Relaxed structures from a DFT study of the gas-phase insertion SiH(N(CH3)2)3 + SiH2 → CH3N(CH3)Si(N(CH3)2)(SiH3)N(CH3)CH3

They can include metastable forms and fragments. Learned potentials proposed many of the starting structures.

A free molecule (6 C, 21 H, 3 N and 2 Si atoms, singlet), relaxed in ωB97X-D3(BJ):
32
pbc="F F F"
C -0.287 -2.609 0.116
H -0.499 -3.243 0.997
H 0.25 -3.237 -0.623
H -1.25 -2.316 -0.325
N 0.47 -1.435 0.496
C 1.757 -1.744 1.09
H 2.393 -2.35 0.415
H 2.3 -0.817 1.326
H 1.635 -2.314 2.031
Si 0.207 0.104 -0.24
Si 1.678 0.447 -2.029
H 1.72 -0.747 -2.923
H 3.062 0.657 -1.514
H 1.338 1.621 -2.886
N -1.397 0.22 -0.851
C -2.515 0.349 0.062
H -3.057 -0.608 0.204
H -3.243 1.093 -0.308
H -2.163 0.686 1.048
C -1.777 -0.148 -2.197
H -2.283 -1.134 -2.241
H -0.894 -0.203 -2.851
H -2.468 0.598 -2.632
N 0.553 1.269 0.973
C 0.78 2.653 0.613
H 1.663 3.065 1.136
H -0.088 3.295 0.86
H 0.959 2.749 -0.47
C 0.333 1.066 2.39
H -0.523 1.663 2.763
H 1.222 1.363 2.979
H 0.123 0.006 2.592

The reactants' complex (6 C, 21 H, 3 N and 2 Si atoms, singlet), relaxed in ωB97X-D3(BJ):
32
pbc="F F F"
C -0.347 -2.775 0.001
H -0.653 -3.249 0.952
H -1.257 -2.492 -0.546
H 0.19 -3.536 -0.596
N 0.49 -1.609 0.253
C 1.723 -1.973 0.93
H 1.493 -2.465 1.892
H 2.329 -2.672 0.324
H 2.355 -1.1 1.132
Si 0.142 -0.182 -0.617
H 0.459 -0.077 -2.055
N -1.551 0.063 -0.525
C -2.332 -0.173 0.673
H -2.731 0.768 1.098
H -1.715 -0.663 1.44
H -3.196 -0.832 0.463
C -2.305 0.673 -1.603
H -2.69 1.673 -1.325
H -1.674 0.789 -2.496
H -3.174 0.049 -1.883
N 1.025 1.208 0.138
C 0.866 1.275 1.61
H 1.422 2.145 1.99
H -0.198 1.373 1.877
H 1.273 0.376 2.082
C 0.49 2.464 -0.44
H 1.159 3.297 -0.175
H 0.458 2.386 -1.534
H -0.522 2.664 -0.053
Si 2.973 1.086 -0.354
H 2.774 -0.294 -0.982
H 2.726 1.802 -1.675
